Relaxed surfaces of SrBa2Mg2Cu2P4 (P-3m1)

Miller indices refer to the conventional cell with roughly a = 4.3 Å, c = 16.3 Å. A slab's termination, or an adsorbate's site, needn't be the most stable one. Unless it was free, the lattice is the bulk crystal's, which may come from another functional.

A (10-12) slab (16 Ba, 16 Cu, 16 Mg, 32 P and 8 Sr atoms), relaxed in r2SCAN:
88
Lattice="8.4947 0 0 0 17.9919 0 0 0 29.2271" pbc="T T F"
Sr 0 7.52 8.415
Cu 2.15 4.949 8.728
Cu 6.345 4.949 8.728
Mg 0 15.135 8.8
Mg 4.247 15.135 8.806
Ba 2.129 1.914 9.237
Ba 6.366 1.914 9.237
P 4.247 4.502 9.345
P 0 4.643 9.327
P 2.129 13.914 9.291
P 6.366 13.914 9.291
Ba 4.247 11.35 9.536
P 0 17.541 9.559
P 4.247 17.544 9.557
Ba 0 11.483 9.68
P 2.06 8.941 10.109
P 6.435 8.941 10.109
Mg 2.124 16.381 10.457
Mg 6.371 16.381 10.457
Cu 4.247 8.432 11
Cu 0 8.437 11.269
Cu 4.247 3.537 11.487
Cu 0 3.583 11.481
Sr 2.172 6.084 11.459
Sr 6.323 6.084 11.459
Mg 2.132 13.629 11.905
Mg 6.363 13.629 11.905
P 2.116 3.069 12.525
P 6.379 3.069 12.525
Ba 0 0.494 12.704
Ba 4.247 0.49 12.706
P 4.247 12.423 12.74
P 0 12.432 12.766
P 2.123 16.014 13.005
P 6.372 16.014 13.005
Ba 2.153 9.988 13.137
Ba 6.342 9.988 13.137
P 0 7.381 13.409
P 4.247 7.386 13.374
Mg 4.247 14.817 13.845
Mg 0 14.815 13.852
Cu 2.133 6.894 14.502
Cu 6.362 6.894 14.502
Sr 0 4.489 14.611
Sr 4.247 4.479 14.616
Cu 2.115 2.074 14.725
Cu 6.38 2.074 14.725
Mg 0 12.142 15.382
Mg 4.247 12.145 15.375
P 4.247 1.587 15.818
P 0 1.582 15.853
Ba 2.094 16.972 16.09
Ba 6.4 16.972 16.09
P 2.124 10.945 16.222
P 6.37 10.945 16.222
Ba 0 8.478 16.521
Ba 4.247 8.474 16.523
P 0 14.537 16.487
P 4.247 14.528 16.461
P 2.132 5.899 16.702
P 6.363 5.899 16.702
Mg 2.115 13.331 17.322
Mg 6.379 13.331 17.322
Cu 0 5.431 17.74
Cu 4.247 5.385 17.746
Sr 2.076 2.884 17.768
Sr 6.419 2.884 17.768
Cu 4.247 0.53 17.958
Cu 0 0.536 18.227
Mg 2.123 10.578 18.77
Mg 6.371 10.578 18.77
P 2.188 0.027 19.118
P 6.307 0.027 19.118
Ba 4.247 15.476 19.547
P 0 9.416 19.67
P 4.247 9.419 19.668
Ba 0 15.61 19.691
P 4.247 4.324 19.9
P 0 4.466 19.883
P 2.119 13.045 19.936
P 6.376 13.045 19.936
Ba 2.118 7.054 19.99
Ba 6.376 7.054 19.99
Mg 0 11.825 20.421
Mg 4.247 11.825 20.427
Cu 2.097 4.019 20.5
Cu 6.397 4.019 20.5
Sr 4.247 1.448 20.812

A (10-12) slab (8 Ba, 8 Cu, 8 Mg, 16 P and 4 Sr atoms), relaxed in r2SCAN with the first 17 atoms held:
44
Lattice="4.2473 0 0 0 17.9919 0 0 0 28.9527" pbc="T T F"
P 2.124 3.093 12.647
Ba 0 0.511 12.833
P 0 12.42 12.795
Ba 2.124 9.961 13.037
P 2.124 16.044 13.075
P 0 7.378 13.223
Mg 0 14.834 13.877
Cu 2.124 6.87 14.339
Sr 0 4.484 14.614
Cu 2.124 2.098 14.888
Mg 0 12.125 15.35
P 0 1.589 16.004
P 2.124 10.916 16.152
Ba 2.124 16.999 16.19
Ba 0 8.457 16.394
P 0 14.54 16.432
P 2.124 5.874 16.58
Sr 0 7.383 8.213
Cu 2.124 4.954 8.633
Mg 0 15.192 8.857
Ba 2.124 1.903 9.303
P 2.124 13.949 9.335
P 0 4.551 9.358
Ba 0 11.539 9.646
P 0 17.575 9.634
P 2.124 8.848 9.914
Mg 2.124 16.419 10.555
Cu 0 8.38 11.066
Sr 2.124 5.986 11.426
Cu 0 3.53 11.552
Mg 2.124 13.659 11.979
Mg 2.124 13.369 17.291
Cu 0 5.44 17.707
Sr 2.124 2.881 17.991
Cu 0 0.507 18.242
Mg 2.124 10.603 18.693
P 2.124 17.956 19.097
P 0 9.455 19.541
Ba 0 15.619 19.749
P 0 4.566 19.855
P 2.124 13.059 19.878
Ba 2.124 7.142 19.983
Mg 0 11.846 20.341
Cu 2.124 4.191 20.554

A (10-13) slab (8 Ba, 8 Cu, 8 Mg, 16 P and 4 Sr atoms), relaxed in r2SCAN with the first 20 atoms held:
44
Lattice="4.2473 0 0 2.1237 19.7828 0 0 0 27.0194" pbc="T T F"
P 2.124 3.747 11.104
Ba 4.247 6.324 11.359
P 2.124 8.788 11.538
Cu 2.124 18.043 11.849
Sr 2.124 0.658 11.983
Cu 4.247 3.057 12.118
P 4.247 12.311 12.429
Ba 2.124 14.776 12.608
P 4.247 17.353 12.862
Mg 2.124 10.984 13.014
Mg 2.124 8.064 14.006
P 4.247 1.695 14.157
Ba 2.124 4.272 14.412
P 4.247 6.736 14.591
Cu 4.247 15.991 14.902
Sr 2.124 18.389 15.036
Cu 2.124 1.005 15.171
P 2.124 10.26 15.482
Ba 4.247 12.724 15.661
P 2.124 15.301 15.915
Ba 2.124 8.284 8.101
Mg 2.124 12.137 8.131
P 4.247 5.851 8.266
P 4.247 10.875 8.39
Sr 4.247 2.899 9.042
Cu 2.124 5.183 9.037
Cu 2.124 0.019 9.139
P 2.124 14.393 9.319
Ba 4.247 16.689 9.35
P 2.124 19.419 9.754
Mg 4.247 13.062 9.992
Mg 4.247 10.097 10.9
Mg 4.247 8.951 16.12
Mg 4.247 5.985 17.028
P 4.247 19.412 17.265
Ba 4.247 2.359 17.67
P 2.124 4.655 17.701
Cu 2.124 19.028 17.881
Cu 2.124 13.865 17.982
Sr 4.247 16.148 17.978
P 4.247 8.173 18.629
P 4.247 13.197 18.753
Mg 2.124 6.911 18.888
Ba 2.124 10.764 18.918

A (0001) slab (2 Ba, 2 Cu, 2 Mg, 4 P and 1 Sr atoms), relaxed in r2SCAN:
11
Lattice="4.2473 0 0 -2.1237 3.6783 0 0 0 30.3491" pbc="T T F"
Mg 2.124 1.226 8.022
P 0 2.452 8.623
Ba 0 0 10.823
P 2.124 1.226 13.103
Cu 0 2.452 13.11
Sr 0 0 15.175
Cu 2.124 1.226 17.239
P 0 2.452 17.246
Ba 0 0 19.526
P 2.124 1.226 21.727
Mg 0 2.452 22.327

A (10-14) slab (8 Ba, 8 Cu, 8 Mg, 16 P and 4 Sr atoms), relaxed in r2SCAN with the first 22 atoms held:
44
Lattice="4.2473 0 0 0 22.0469 0 0 0 25.3875" pbc="T T F"
P 0 20.048 10.639
Cu 2.124 3.758 10.859
P 0 9.294 10.881
Mg 2.124 18.652 11.035
Ba 2.124 0.417 11.158
Sr 0 6.114 11.324
Ba 2.124 11.811 11.49
Mg 2.124 15.623 11.613
P 0 2.934 11.767
Cu 2.124 8.47 11.789
P 0 14.227 12.009
P 2.124 17.593 13.379
Cu 0 1.303 13.598
P 2.124 6.84 13.621
Mg 0 16.197 13.774
Ba 0 20.009 13.897
Sr 2.124 3.659 14.063
Ba 0 9.356 14.229
Mg 0 13.168 14.353
P 2.124 0.479 14.506
Cu 0 6.016 14.529
P 2.124 11.772 14.748
P 2.124 0.578 7.967
Ba 0 2.817 8.134
Cu 0 5.918 8.423
P 2.124 11.768 8.378
Mg 0 21.368 8.401
Ba 0 14.157 8.518
Sr 2.124 8.722 8.724
P 2.124 5.456 8.985
Cu 0 10.981 9.054
Mg 0 17.924 9.142
P 2.124 16.684 9.202
Mg 2.124 13.896 16.246
P 0 15.136 16.185
Cu 2.124 20.839 16.333
P 0 4.317 16.403
Sr 0 1.051 16.663
Ba 2.124 17.663 16.87
Cu 2.124 3.855 16.964
Mg 2.124 10.452 16.986
P 0 20.052 17.009
Ba 2.124 6.956 17.253
P 0 9.195 17.421
